Relaxed point defects in ZrSiTe4 (Cmc21)

Each is one defect in a periodic cell, named by the atoms that it adds and removes. Nearby atoms may have rearranged, and its site needn't be the most stable one. Unless it was free, the lattice is the bulk crystal's, which may come from another functional.

One interstitial Te atom (Si8Te33Zr8, charge +3, atomic moments summing to 0.6 μB), loosely relaxed in r2SCAN+rVV10:
49
Lattice="5.9661 8.0476 0 3.9774 0 10.9837 9.9435 -8.0476 0" pbc="T T T"
Zr 3.879 2.494 0.002
Te 8.32 5.562 0.709
Te 1.834 1.505 1.951
Te 13.909 1.591 2.047
Te 9.862 1.71 1.975
Si 13.647 -3.78 2.117
Si 6.14 -3.698 2.064
Si 9.946 -3.701 2.092
Te 5.533 1.499 2.343
Si 7.19 3.588 2.312
Te 8.047 -1.972 2.398
Te 11.875 -1.972 2.443
Te 5.8 5.818 2.508
Te 4.377 -1.828 2.569
Te 11.974 3.58 4.54
Te 9.97 -4.483 4.575
Te 13.888 -4.502 4.604
Te 8.017 3.491 4.69
Te 13.942 -0.29 5.13
Te 9.966 -0.232 5.095
Te 7.951 7.741 5.102
Te 6.001 -0.213 5.229
Zr 8.001 -2.435 5.433
Zr 15.919 -2.494 5.531
Zr 11.907 -2.432 5.489
Zr 9.974 5.584 5.476
Si 13.945 3.629 7.349
Te 6.005 -1.724 7.526
Te 13.937 -1.606 7.536
Te 9.946 -1.521 7.508
Si 9.977 3.676 7.505
Te 8.007 6.455 7.519
Si 11.932 -4.271 7.582
Si 5.977 3.734 7.625
Te 11.956 1.98 7.818
Te 13.909 -5.982 7.878
Te 7.956 2.018 7.915
Te 15.946 2.023 7.907
Te 8.3 -3.5 9.831
Te 9.861 4.496 9.981
Te 11.944 -3.496 10.076
Te 15.893 -3.482 10.091
Te 5.949 0.483 10.337
Te 17.93 0.29 10.588
Te 13.967 0.371 10.552
Te 10.072 0.525 10.771
Zr 12.126 2.655 10.805
Zr 13.879 -5.523 10.944
Zr 16.004 2.452 10.981

One interstitial Te atom (Si8Te33Zr8, charge -1, atomic moments summing to 0.6 μB), relaxed in r2SCAN+rVV10:
49
Lattice="5.9661 8.0476 0 3.9774 0 10.9837 9.9435 -8.0476 0" pbc="T T T"
Zr 3.972 2.499 0.027
Zr 7.938 2.48 0.023
Te 5.932 1.534 2.019
Te 13.894 1.518 1.98
Te 9.928 1.636 2.029
Si 6.074 -3.763 2.058
Si 9.982 -3.716 2.101
Si 13.924 -3.696 2.132
Te 1.964 1.594 2.05
Si 7.872 4.319 2.121
Te 8.027 -1.998 2.403
Te 11.956 -1.998 2.442
Te 5.931 6.089 2.485
Te 4.002 -2.195 2.622
Te 12.737 3.328 4.385
Te 7.295 3.434 4.521
Te 10.085 -4.513 4.587
Te 13.831 -4.444 4.627
Te 9.977 -0.417 4.891
Te 10.036 2.896 4.93
Te 5.977 -0.338 5.128
Te 7.941 7.801 5.146
Te 13.885 -0.21 5.226
Zr 8.103 -2.42 5.515
Zr 11.92 -2.436 5.523
Zr 15.819 -2.356 5.555
Zr 9.902 5.652 5.624
Si 11.914 -4.293 7.614
Te 9.978 -1.755 7.63
Te 6.045 -1.602 7.562
Te 13.857 -1.601 7.591
Si 5.927 3.799 7.638
Te 7.9 6.498 7.58
Si 8.022 -4.226 7.659
Si 9.92 3.823 7.705
Te 13.955 -5.993 7.915
Te 15.897 2.064 7.907
Te 7.942 2.118 7.959
Te 11.9 2.139 7.959
Te 11.909 -3.565 10.107
Te 15.86 -3.509 10.139
Te 13.905 4.539 10.161
Te 9.901 4.561 10.219
Te 9.914 0.336 10.51
Te 13.881 0.346 10.486
Te 17.914 0.292 10.471
Te 5.978 0.31 10.595
Zr 13.916 -5.589 10.978
Zr 15.895 2.431 10.967

One interstitial Te atom (Si8Te33Zr8, charge -5, atomic moments summing to 0.6 μB), loosely relaxed in r2SCAN+rVV10:
49
Lattice="5.9661 8.0476 0 3.9774 0 10.9837 9.9435 -8.0476 0" pbc="T T T"
Zr 10.044 -5.712 0.029
Zr 3.901 2.375 0.024
Si 6.108 -3.757 2.021
Te 13.912 1.474 1.992
Te 5.898 1.568 1.988
Te 9.901 1.674 1.981
Si 10.046 -3.811 2.128
Si 3.947 4.243 2.129
Si 7.853 4.304 2.074
Te 11.935 -6.172 2.213
Te 8.047 -2.009 2.393
Te 5.934 6.069 2.448
Te 11.964 -2.047 2.451
Te 4.01 -2.203 2.563
Te 12.772 3.335 4.358
Te 7.31 3.411 4.489
Te 10.051 -4.502 4.635
Te 13.828 -4.42 4.659
Te 9.996 -0.436 4.752
Te 10.073 2.898 4.896
Te 5.989 -0.359 4.972
Te 7.953 7.774 4.998
Te 13.899 -0.21 5.222
Zr 8.067 -2.351 5.533
Zr 15.847 -2.369 5.532
Zr 11.873 -2.417 5.555
Zr 9.932 5.665 5.575
Te 7.904 6.421 7.548
Si 11.915 -4.309 7.609
Si 8.054 -4.205 7.646
Te 5.985 -1.955 7.567
Te 13.877 -1.613 7.587
Si 5.943 3.754 7.623
Te 9.935 -1.946 7.734
Si 9.929 3.793 7.657
Te 13.948 -6.035 7.918
Te 15.923 2.043 7.914
Te 7.927 2.057 7.94
Te 11.893 2.099 7.949
Te 11.962 -3.667 10.123
Te 15.847 -3.534 10.117
Te 5.995 0.314 10.236
Te 9.861 4.481 10.193
Te 13.904 4.461 10.168
Te 17.924 0.249 10.464
Te 9.929 0.274 10.48
Te 13.88 0.306 10.486
Zr 15.899 2.4 10.969
Zr 11.864 2.46 10.977

Zr in place of one Si atom (Si7Te32Zr9, charge +2), relaxed in r2SCAN+rVV10:
48
Lattice="5.9661 8.0476 0 3.9774 0 10.9837 9.9435 -8.0476 0" pbc="T T T"
Zr 7.932 2.486 0.012
Zr 11.868 2.493 0.012
Te 11.833 -6.286 1.982
Te 5.9 1.618 2.049
Te 13.999 1.802 1.983
Si 5.874 -3.72 2.121
Te 9.905 1.597 2.056
Si 7.953 4.32 2.14
Si 4.083 4.371 2.074
Zr 9.977 -3.706 2.184
Te 7.829 -1.963 2.416
Te 12.1 -1.911 2.421
Te 6.041 6.064 2.447
Te 3.945 -2.01 2.473
Te 13.945 -4.47 4.537
Te 7.961 3.535 4.629
Te 11.938 3.546 4.596
Te 9.985 -4.603 4.77
Te 9.958 -0.319 5.139
Te 13.919 -0.301 5.132
Te 7.951 7.74 5.144
Te 6.004 -0.33 5.171
Zr 7.963 -2.505 5.498
Zr 11.966 -2.49 5.476
Zr 15.93 -2.48 5.499
Zr 9.945 5.558 5.515
Te 9.98 -1.643 7.53
Te 13.957 -1.613 7.531
Si 11.939 -4.396 7.586
Te 5.977 -1.665 7.574
Si 5.968 3.647 7.6
Si 9.948 3.718 7.614
Si 13.915 3.712 7.622
Te 7.98 6.444 7.563
Te 13.928 -6.15 7.688
Te 7.966 2.001 7.937
Te 11.923 2.019 7.928
Te 15.892 1.996 7.984
Te 11.934 -3.565 10.093
Te 15.818 -3.543 10.122
Te 9.903 4.543 10.089
Te 13.888 4.523 10.107
Zr 13.915 -5.702 10.556
Te 5.998 0.294 10.604
Te 9.936 0.326 10.597
Te 13.881 0.324 10.596
Te 17.834 0.298 10.62
Zr 7.982 2.507 10.97

Zr in place of one Si atom (Si7Te32Zr9, charge +4), loosely relaxed in r2SCAN+rVV10:
48
Lattice="5.9661 8.0476 0 3.9774 0 10.9837 9.9435 -8.0476 0" pbc="T T T"
Zr 3.969 2.364 0.033
Zr 9.852 -2.155 0.539
Te 1.88 1.502 2
Te 9.844 1.622 1.961
Te 13.877 1.587 1.996
Si 5.898 -3.723 2.113
Te 5.965 1.607 2.068
Si 7.916 4.345 2.125
Si 4.028 4.114 2.199
Te 3.956 -2.016 2.435
Te 7.855 -1.977 2.46
Te 5.873 5.984 2.482
Te 11.681 -2.572 2.736
Te 10.142 -4.282 4.511
Te 8.016 3.537 4.603
Te 12.044 3.565 4.584
Te 13.968 -4.49 4.735
Te 13.999 -0.24 5.116
Te 8.007 7.762 5.096
Te 6.009 -0.271 5.177
Te 10.022 -0.221 5.198
Zr 15.971 -2.467 5.517
Zr 8.006 -2.408 5.495
Zr 9.98 5.571 5.482
Zr 12.025 -2.358 5.681
Te 8.038 6.482 7.524
Si 12.019 -4.354 7.565
Te 5.987 -1.64 7.554
Te 9.96 -1.522 7.602
Te 14.076 -1.484 7.577
Si 5.997 3.658 7.569
Si 9.931 3.755 7.625
Si 13.936 3.784 7.581
Te 13.947 -6.097 7.888
Te 11.933 2.093 7.882
Te 15.956 2.076 7.859
Te 7.963 2.011 7.954
Te 11.891 -3.625 10.12
Te 9.798 4.527 10.131
Te 13.896 4.497 10.093
Te 15.856 -3.638 10.178
Te 13.841 0.417 10.37
Te 5.996 0.151 10.566
Te 17.777 0.184 10.581
Te 9.943 0.292 10.615
Zr 13.895 -5.886 10.855
Zr 11.825 2.559 10.938
Zr 15.887 2.467 10.979

Zr in place of one Si atom (Si7Te32Zr9, charge -2, atomic moments summing to 1.2 μB), relaxed in r2SCAN+rVV10:
48
Lattice="5.9661 8.0476 0 3.9774 0 10.9837 9.9435 -8.0476 0" pbc="T T T"
Zr 3.957 2.446 0.011
Zr 7.936 2.507 0.022
Zr 11.899 2.484 0.048
Zr 9.938 -3.894 1.707
Te 5.906 1.604 2.047
Te 11.865 -6.118 2.085
Si 5.944 -3.66 2.112
Si 13.926 -3.651 2.061
Te 9.907 1.62 2.052
Te 13.972 1.844 2.091
Si 7.941 4.362 2.127
Te 6.011 6.07 2.441
Te 3.944 -1.993 2.461
Te 7.899 -1.991 2.467
Te 11.985 -1.985 2.471
Te 13.924 -4.399 4.552
Te 7.954 3.566 4.611
Te 11.955 3.606 4.603
Te 9.954 -4.451 4.664
Te 9.959 -0.276 5.043
Te 7.943 7.762 5.125
Te 5.98 -0.297 5.172
Te 13.929 -0.243 5.163
Zr 8.025 -2.427 5.535
Zr 11.89 -2.417 5.528
Zr 15.91 -2.443 5.496
Zr 9.951 5.573 5.494
Te 7.982 6.437 7.545
Si 11.944 -4.316 7.604
Te 5.961 -1.673 7.551
Te 13.957 -1.576 7.559
Si 5.925 3.679 7.566
Si 9.948 3.726 7.595
Si 13.989 3.785 7.63
Te 13.923 -6.104 7.677
Te 9.963 -1.785 7.672
Te 7.954 2.033 7.931
Te 11.936 2.052 7.939
Te 15.926 2.056 7.991
Te 15.783 -3.66 10.143
Te 9.881 4.515 10.09
Te 13.916 4.505 10.139
Te 11.986 -3.657 10.175
Te 6.128 0.111 10.509
Zr 13.99 -6.091 10.646
Te 9.982 0.325 10.576
Te 13.875 0.325 10.608
Te 17.786 0.178 10.666

Zr in place of one Si atom (Si7Te32Zr9, charge -4), loosely relaxed in r2SCAN+rVV10:
48
Lattice="5.9661 8.0476 0 3.9774 0 10.9837 9.9435 -8.0476 0" pbc="T T T"
Zr 3.98 2.444 0.015
Zr 7.905 2.478 0.013
Zr 11.94 2.408 0.073
Zr 9.951 -3.896 1.809
Te 9.888 1.625 2.034
Te 11.882 -6.076 2.12
Si 6.004 -3.693 2.125
Si 13.941 -3.652 2.075
Te 5.887 1.705 2.057
Si 7.937 4.335 2.105
Te 14.019 1.952 2.167
Te 3.965 -2.024 2.438
Te 6.025 6.07 2.429
Te 11.997 -1.951 2.484
Te 7.911 -1.949 2.462
Te 13.897 -4.378 4.575
Te 7.969 3.548 4.586
Te 12.005 3.628 4.634
Te 9.999 -4.407 4.736
Te 10.007 -0.249 4.966
Te 7.97 7.751 5.125
Te 5.979 -0.275 5.158
Te 13.981 -0.204 5.152
Zr 15.916 -2.466 5.472
Zr 9.962 5.565 5.462
Zr 8.072 -2.361 5.561
Zr 11.877 -2.342 5.573
Te 7.963 6.275 7.481
Si 11.914 -4.274 7.634
Si 8.047 -4.221 7.641
Te 5.947 -1.623 7.552
Te 13.992 -1.53 7.556
Si 5.896 3.66 7.563
Si 9.944 3.727 7.571
Te 13.879 -6.103 7.735
Te 9.944 -1.93 7.756
Te 7.945 2.03 7.927
Te 11.922 2.057 7.943
Te 15.919 2.077 8.007
Te 15.75 -3.725 10.146
Te 9.877 4.533 10.067
Te 12.012 -3.697 10.227
Te 13.928 4.445 10.181
Te 17.671 0.1 10.353
Te 9.978 0.376 10.378
Te 6.076 0.141 10.544
Te 13.857 0.3 10.612
Zr 13.838 -6.186 10.722

Zr in place of one Si atom (Si7Te32Zr9, charge +1, atomic moments summing to 0.7 μB), relaxed in r2SCAN+rVV10:
48
Lattice="5.9661 8.0476 0 3.9774 0 10.9837 9.9435 -8.0476 0" pbc="T T T"
Zr 3.986 2.497 0.023
Zr 7.931 2.498 0.027
Zr 11.884 2.477 0.002
Zr 9.965 -3.594 1.748
Te 11.797 -6.336 2.02
Te 13.957 1.7 1.982
Si 5.91 -3.706 2.117
Te 5.908 1.625 2.061
Te 9.912 1.603 2.053
Si 4.052 4.392 2.094
Si 7.96 4.33 2.152
Te 7.808 -1.924 2.44
Te 3.956 -2.013 2.48
Te 12.109 -1.891 2.451
Te 6.038 6.054 2.471
Te 9.997 -4.491 4.502
Te 13.941 -4.458 4.561
Te 7.971 3.544 4.639
Te 11.951 3.551 4.597
Te 9.956 -0.29 5.145
Te 6.003 -0.319 5.19
Te 13.937 -0.279 5.182
Te 7.956 7.739 5.159
Zr 7.966 -2.495 5.489
Zr 11.965 -2.46 5.478
Zr 15.927 -2.479 5.522
Zr 9.957 5.561 5.524
Te 9.974 -1.636 7.53
Si 11.961 -4.366 7.563
Te 5.994 -1.666 7.581
Te 13.957 -1.612 7.568
Si 5.936 3.662 7.6
Si 9.946 3.728 7.626
Si 13.927 3.722 7.607
Te 7.985 6.433 7.573
Te 13.916 -6.124 7.742
Te 11.927 2.03 7.943
Te 15.909 2.024 7.942
Te 7.955 2.025 7.97
Te 11.96 -3.605 10.125
Te 9.902 4.538 10.109
Te 13.9 4.517 10.103
Te 15.809 -3.605 10.162
Te 6.064 0.23 10.64
Te 17.762 0.205 10.604
Te 9.951 0.336 10.609
Te 13.868 0.321 10.597
Zr 13.888 -5.879 10.698

Zr in place of one Si atom (Si7Te32Zr9, charge +3, atomic moments summing to 0.6 μB), loosely relaxed in r2SCAN+rVV10:
48
Lattice="5.9661 8.0476 0 3.9774 0 10.9837 9.9435 -8.0476 0" pbc="T T T"
Zr 3.962 2.37 0.015
Zr 11.915 2.449 0.019
Zr 9.848 -2.199 0.547
Te 1.897 1.548 2.02
Te 9.844 1.573 1.963
Te 13.906 1.633 2.03
Si 5.895 -3.738 2.126
Te 5.948 1.601 2.052
Si 7.923 4.328 2.107
Si 4.021 4.123 2.177
Te 3.955 -2.025 2.436
Te 5.889 5.978 2.447
Te 7.849 -2.011 2.491
Te 11.629 -2.661 2.714
Te 8.009 3.539 4.586
Te 12.02 3.555 4.6
Te 13.975 -4.489 4.713
Te 10.098 -4.345 4.65
Te 13.982 -0.249 5.036
Te 8.011 7.773 5.096
Te 6.007 -0.28 5.178
Te 10.008 -0.238 5.176
Zr 15.974 -2.455 5.488
Zr 8.003 -2.431 5.513
Zr 9.979 5.57 5.482
Zr 12.006 -2.37 5.648
Te 14.068 -1.467 7.524
Si 5.991 3.694 7.544
Te 8.03 6.476 7.516
Si 12.01 -4.32 7.572
Te 5.982 -1.642 7.558
Te 9.964 -1.513 7.597
Si 9.936 3.743 7.613
Si 13.947 3.763 7.596
Te 13.948 -6.046 7.918
Te 7.948 2.02 7.938
Te 11.938 2.073 7.877
Te 15.971 2.075 7.897
Te 11.847 -3.602 10.125
Te 15.903 -3.595 10.134
Te 9.833 4.505 10.116
Te 13.898 4.484 10.104
Te 13.879 0.388 10.355
Te 5.969 0.196 10.598
Te 17.837 0.234 10.624
Te 9.942 0.278 10.605
Zr 13.912 -5.732 10.911
Zr 11.846 2.524 10.933

Zr in place of one Si atom (Si7Te32Zr9, charge -1, atomic moments summing to 1.9 μB), loosely relaxed in r2SCAN+rVV10:
48
Lattice="5.9661 8.0476 0 3.9774 0 10.9837 9.9435 -8.0476 0" pbc="T T T"
Zr 3.931 2.444 0.015
Zr 11.948 2.437 0.034
Zr 7.932 2.497 0.014
Zr 9.954 -3.696 1.818
Te 5.898 1.624 2.046
Te 11.809 -6.141 2.083
Si 5.944 -3.71 2.113
Te 9.917 1.585 2.053
Te 14.038 1.903 2.08
Si 7.946 4.344 2.12
Si 4.017 4.376 2.075
Te 3.955 -2.018 2.447
Te 6.026 6.067 2.427
Te 7.827 -1.932 2.475
Te 12.088 -1.905 2.468
Te 13.93 -4.45 4.556
Te 7.954 3.532 4.595
Te 11.95 3.558 4.595
Te 9.984 -4.406 4.656
Te 7.955 7.746 5.135
Te 5.97 -0.309 5.19
Te 9.96 -0.271 5.184
Te 13.953 -0.258 5.155
Zr 7.956 -2.468 5.524
Zr 15.932 -2.475 5.483
Zr 11.975 -2.443 5.521
Zr 9.95 5.552 5.48
Te 7.983 6.376 7.519
Si 11.977 -4.347 7.601
Te 5.946 -1.708 7.559
Te 9.975 -1.609 7.581
Te 13.991 -1.585 7.556
Si 5.923 3.667 7.578
Si 9.937 3.722 7.586
Si 13.94 3.736 7.612
Te 13.911 -6.123 7.764
Te 7.942 2.024 7.945
Te 11.935 2.039 7.934
Te 15.924 2.042 7.965
Te 15.778 -3.648 10.145
Te 9.878 4.5 10.089
Te 13.919 4.492 10.115
Te 11.975 -3.621 10.158
Te 6.095 0.163 10.492
Te 17.724 0.171 10.485
Te 9.959 0.318 10.603
Te 13.869 0.32 10.595
Zr 13.91 -5.999 10.779

Zr in place of one Si atom (Si7Te32Zr9, charge -3, atomic moments summing to 0.6 μB), loosely relaxed in r2SCAN+rVV10:
48
Lattice="5.9661 8.0476 0 3.9774 0 10.9837 9.9435 -8.0476 0" pbc="T T T"
Zr 3.98 2.442 0.009
Zr 7.927 2.498 0.017
Zr 11.894 2.466 0.059
Zr 9.936 -3.902 1.732
Te 5.903 1.619 2.039
Te 9.903 1.689 2.035
Te 11.88 -6.118 2.089
Si 5.957 -3.662 2.111
Si 13.926 -3.658 2.059
Te 13.987 1.858 2.108
Si 7.936 4.354 2.125
Te 6.007 6.065 2.442
Te 3.95 -2.002 2.462
Te 7.905 -1.971 2.459
Te 11.978 -1.98 2.477
Te 13.903 -4.378 4.564
Te 7.952 3.566 4.613
Te 11.972 3.626 4.616
Te 9.962 -4.447 4.675
Te 9.971 -0.296 4.872
Te 7.944 7.755 5.117
Te 5.978 -0.283 5.174
Te 13.936 -0.223 5.178
Zr 8.071 -2.382 5.538
Zr 11.85 -2.372 5.543
Zr 15.899 -2.445 5.497
Zr 9.959 5.57 5.494
Te 7.979 6.426 7.534
Si 11.904 -4.284 7.622
Si 8.072 -4.224 7.644
Te 5.969 -1.656 7.551
Te 13.953 -1.563 7.568
Si 5.915 3.666 7.562
Si 9.956 3.717 7.594
Te 13.915 -6.101 7.694
Te 9.955 -1.949 7.75
Te 7.958 2.029 7.925
Te 11.926 2.048 7.944
Te 15.925 2.056 8.001
Te 15.776 -3.68 10.146
Te 9.876 4.528 10.082
Te 11.992 -3.675 10.199
Te 13.917 4.483 10.163
Te 6.123 0.113 10.523
Te 9.995 0.346 10.484
Te 17.765 0.156 10.626
Te 13.865 0.308 10.632
Zr 13.967 -6.112 10.655

Zr in place of one Si atom (Si7Te32Zr9, charge -5, atomic moments summing to 0.7 μB), loosely relaxed in r2SCAN+rVV10:
48
Lattice="5.9661 8.0476 0 3.9774 0 10.9837 9.9435 -8.0476 0" pbc="T T T"
Zr 3.944 2.381 0.044
Zr 7.895 2.47 0.006
Zr 11.972 2.407 0.06
Zr 9.958 -3.794 1.861
Te 9.904 1.65 2.022
Si 5.985 -3.698 2.106
Si 13.932 -3.686 2.093
Te 5.889 1.702 2.072
Si 7.92 4.327 2.098
Te 11.85 -6.034 2.174
Te 14.038 1.982 2.175
Te 3.944 -2.022 2.424
Te 6.018 6.07 2.418
Te 7.864 -1.916 2.461
Te 12.043 -1.899 2.497
Te 13.903 -4.379 4.602
Te 7.946 3.529 4.575
Te 11.983 3.606 4.607
Te 9.982 -4.386 4.737
Te 9.996 -0.26 4.943
Te 5.954 -0.269 5.166
Te 13.978 -0.202 5.176
Te 7.981 7.765 5.167
Zr 9.945 5.554 5.449
Zr 15.936 -2.458 5.477
Zr 8.046 -2.364 5.538
Zr 11.874 -2.345 5.581
Te 5.922 -1.722 7.502
Te 7.965 6.208 7.497
Si 11.925 -4.282 7.632
Si 8.04 -4.23 7.617
Te 13.993 -1.543 7.573
Si 5.908 3.659 7.584
Si 9.938 3.704 7.555
Te 9.926 -1.94 7.745
Te 13.894 -6.099 7.818
Te 11.921 2.047 7.934
Te 7.942 2.007 7.951
Te 15.92 2.076 7.994
Te 9.859 4.492 10.065
Te 12.008 -3.668 10.212
Te 15.78 -3.703 10.168
Te 13.924 4.429 10.161
Te 17.731 0.168 10.286
Te 6.116 0.156 10.354
Te 9.991 0.353 10.374
Te 13.874 0.302 10.612
Zr 13.917 -6.121 10.84

Zr in place of one Te atom (Si8Te31Zr9, charge +2, atomic moments summing to 1.2 μB), loosely relaxed in r2SCAN+rVV10:
48
Lattice="5.9661 8.0476 0 3.9774 0 10.9837 9.9435 -8.0476 0" pbc="T T T"
Zr 3.922 2.425 0.042
Zr 7.97 2.406 0.029
Te 1.897 1.531 2.047
Te 5.921 1.476 2.019
Te 13.902 1.555 2.024
Si 5.947 -3.782 2.051
Si 9.939 -3.773 2.075
Te 9.936 1.51 2.065
Si 7.985 4.261 2.079
Si 3.961 4.287 2.157
Te 3.987 -2.088 2.447
Te 7.958 -2.078 2.446
Te 11.918 -2.043 2.42
Te 6.001 5.946 2.493
Te 14.004 -4.609 4.622
Te 9.969 -4.508 4.573
Te 11.96 3.448 4.576
Te 7.925 3.519 4.609
Te 6.048 -0.31 5.106
Te 13.883 -0.296 5.091
Te 7.972 7.74 5.146
Zr 12.061 -2.59 5.379
Zr 7.917 -2.541 5.43
Zr 15.899 -2.473 5.527
Zr 9.971 5.591 5.475
Zr 9.931 1.883 5.965
Te 9.987 -1.016 6.662
Te 5.992 -1.753 7.511
Te 13.887 -1.61 7.509
Te 7.993 6.343 7.54
Si 11.905 -4.366 7.61
Si 5.86 3.728 7.617
Si 14.061 3.713 7.6
Si 9.945 3.852 7.725
Te 13.874 -6.052 7.896
Te 15.945 1.942 7.89
Te 7.811 2.006 7.974
Te 12.063 2.051 7.952
Te 11.853 -3.567 10.084
Te 15.869 -3.57 10.103
Te 13.922 4.454 10.103
Te 9.907 4.46 10.194
Te 9.917 0.285 10.526
Te 13.889 0.221 10.595
Te 17.894 0.234 10.601
Te 5.942 0.268 10.589
Zr 13.878 -5.602 10.955
Zr 15.899 2.389 10.966

Zr in place of one Te atom (Si8Te31Zr9, charge +4), loosely relaxed in r2SCAN+rVV10:
48
Lattice="5.9661 8.0476 0 3.9774 0 10.9837 9.9435 -8.0476 0" pbc="T T T"
Zr 7.953 2.405 0.035
Zr 3.931 2.432 0.05
Si 5.954 -3.743 1.996
Te 5.923 1.491 2.036
Te 13.895 1.551 2.024
Si 7.982 4.293 2.047
Si 9.936 -3.767 2.079
Te 1.918 1.558 2.056
Te 9.932 1.553 2.059
Si 13.905 -3.755 2.163
Te 3.983 -2.069 2.438
Te 11.921 -2.041 2.417
Te 7.951 -2.068 2.458
Te 6.003 5.963 2.498
Te 14.013 -4.64 4.619
Te 9.954 -4.502 4.582
Te 11.95 3.442 4.561
Te 7.919 3.508 4.596
Te 6.01 -0.346 5.131
Te 13.904 -0.305 5.092
Te 7.986 7.708 5.165
Zr 7.928 -2.552 5.428
Zr 12.099 -2.61 5.357
Zr 15.891 -2.482 5.525
Zr 9.959 5.555 5.45
Zr 9.931 1.879 5.887
Te 10.001 -0.954 6.561
Te 6.025 -1.713 7.537
Te 13.885 -1.635 7.515
Si 11.91 -4.382 7.606
Si 5.862 3.734 7.63
Si 14.049 3.682 7.608
Te 7.983 6.329 7.555
Si 9.956 3.897 7.756
Te 13.892 -6.069 7.912
Te 15.931 1.916 7.897
Te 7.89 2.018 7.958
Te 12.007 2.022 7.955
Te 11.847 -3.578 10.079
Te 15.876 -3.579 10.107
Te 13.894 4.448 10.096
Te 9.898 4.512 10.217
Te 13.876 0.202 10.643
Te 17.884 0.229 10.608
Te 5.937 0.261 10.623
Te 9.91 0.275 10.564
Zr 13.876 -5.607 10.963
Zr 15.902 2.386 10.957

Zr in place of one Te atom (Si8Te31Zr9, charge -2, atomic moments summing to 1.2 μB), loosely relaxed in r2SCAN+rVV10:
48
Lattice="5.9661 8.0476 0 3.9774 0 10.9837 9.9435 -8.0476 0" pbc="T T T"
Zr 8.015 2.349 0.086
Zr 11.852 2.294 0.128
Te 5.861 1.563 1.917
Te 1.96 1.55 1.976
Si 9.928 -3.789 2.118
Te 13.943 1.491 2.083
Si 3.981 4.289 2.056
Si 8.02 4.271 2.136
Si 5.953 -3.854 2.215
Te 11.894 -2.058 2.431
Te 9.802 1.533 2.41
Te 5.989 5.968 2.448
Te 4.062 -2.06 2.468
Te 7.977 -2.097 2.484
Te 14 -4.563 4.536
Te 9.93 -4.508 4.636
Te 11.904 3.53 4.728
Te 8.003 3.739 4.675
Te 6.259 -0.061 4.908
Te 7.983 7.795 5.1
Te 13.835 -0.255 5.172
Zr 8.806 0.934 5.185
Zr 12.008 -2.561 5.416
Zr 7.917 -2.447 5.525
Zr 15.844 -2.418 5.494
Zr 10.138 5.755 5.532
Te 10.041 -1.055 6.953
Te 13.857 -1.788 7.51
Si 5.926 3.735 7.532
Te 7.986 6.49 7.513
Si 11.923 -4.368 7.63
Si 8.065 -4.241 7.721
Te 6.03 -1.892 7.743
Si 10.235 3.969 7.655
Te 7.988 2.126 7.792
Te 13.917 -6.045 7.873
Te 15.937 1.97 8.013
Te 12.068 2.121 7.989
Te 15.897 -3.607 10.047
Te 11.861 -3.635 10.144
Te 9.951 4.419 10.183
Te 13.93 0.309 10.289
Te 13.977 4.447 10.255
Te 9.943 0.256 10.396
Te 5.963 0.234 10.516
Te 17.908 0.227 10.616
Zr 7.95 2.404 10.906
Zr 13.892 -5.616 10.959

Zr in place of one Te atom (Si8Te31Zr9, charge -4), loosely relaxed in r2SCAN+rVV10:
48
Lattice="5.9661 8.0476 0 3.9774 0 10.9837 9.9435 -8.0476 0" pbc="T T T"
Zr 9.917 -5.585 0.03
Zr 4.085 2.341 0.062
Zr 8.021 2.293 0.104
Zr 11.985 2.341 0.062
Te 1.978 1.636 2.06
Te 13.94 1.6 2.107
Si 4.036 4.272 2.139
Si 5.912 -3.805 2.223
Si 10.016 -3.738 2.16
Te 6.037 1.734 2.172
Te 10.097 1.696 2.24
Si 7.977 4.225 2.188
Te 7.991 -2 2.476
Te 11.997 -2.027 2.457
Te 6.017 5.952 2.532
Te 3.992 -2.061 2.612
Zr 8.072 0.608 3.839
Te 13.98 -4.518 4.64
Te 9.932 -4.407 4.679
Te 8.016 3.538 4.728
Te 11.922 3.552 4.734
Te 8.002 7.663 4.935
Te 5.861 -0.21 5.2
Te 13.975 -0.247 5.177
Zr 12.069 -2.495 5.451
Zr 7.809 -2.458 5.578
Zr 15.98 -2.429 5.594
Zr 9.931 5.647 5.702
Te 9.955 -0.51 5.875
Te 13.875 -1.732 7.534
Si 8.069 -4.26 7.747
Si 11.953 -4.337 7.651
Si 6.045 3.76 7.685
Si 9.996 3.757 7.751
Te 7.938 6.063 7.787
Te 6.026 -1.929 7.854
Te 13.934 -6.008 7.958
Te 7.97 2.03 8.03
Te 15.996 1.987 7.967
Te 12.061 2.077 8.04
Te 11.884 -3.54 10.137
Te 10.012 0.288 10.131
Te 15.941 -3.646 10.213
Te 14.018 0.312 10.293
Te 10.009 4.406 10.267
Te 13.976 4.446 10.275
Te 17.981 0.311 10.4
Te 5.973 0.256 10.654

Zr in place of one Te atom (Si8Te31Zr9, charge +3, atomic moments summing to 0.6 μB), loosely relaxed in r2SCAN+rVV10:
48
Lattice="5.9661 8.0476 0 3.9774 0 10.9837 9.9435 -8.0476 0" pbc="T T T"
Zr 3.934 2.439 0.046
Zr 7.963 2.407 0.035
Si 5.947 -3.77 2.032
Te 5.914 1.491 2.035
Te 1.912 1.556 2.043
Te 13.901 1.558 2.022
Si 9.938 -3.772 2.07
Te 9.932 1.525 2.067
Si 7.984 4.267 2.072
Si 13.903 -3.752 2.161
Te 3.983 -2.082 2.44
Te 11.916 -2.041 2.421
Te 7.959 -2.078 2.451
Te 6 5.955 2.499
Te 14.002 -4.625 4.621
Te 9.973 -4.517 4.569
Te 11.952 3.445 4.566
Te 7.925 3.514 4.599
Te 6.025 -0.346 5.134
Te 13.891 -0.303 5.086
Te 7.987 7.711 5.159
Zr 7.932 -2.568 5.425
Zr 12.076 -2.603 5.371
Zr 15.89 -2.481 5.529
Zr 9.959 5.554 5.463
Zr 9.933 1.866 5.922
Te 9.99 -0.993 6.594
Te 6.034 -1.72 7.535
Te 13.879 -1.618 7.512
Si 11.904 -4.375 7.608
Si 5.846 3.729 7.617
Si 14.074 3.689 7.599
Te 7.977 6.338 7.554
Si 9.943 3.89 7.759
Te 13.878 -6.068 7.902
Te 15.945 1.917 7.891
Te 12.016 2.057 7.95
Te 7.869 2.051 7.966
Te 11.849 -3.57 10.078
Te 15.873 -3.576 10.099
Te 13.907 4.453 10.09
Te 9.91 4.508 10.22
Te 13.883 0.221 10.604
Te 17.884 0.232 10.605
Te 5.944 0.266 10.606
Te 9.918 0.283 10.554
Zr 13.875 -5.604 10.955
Zr 15.896 2.389 10.963
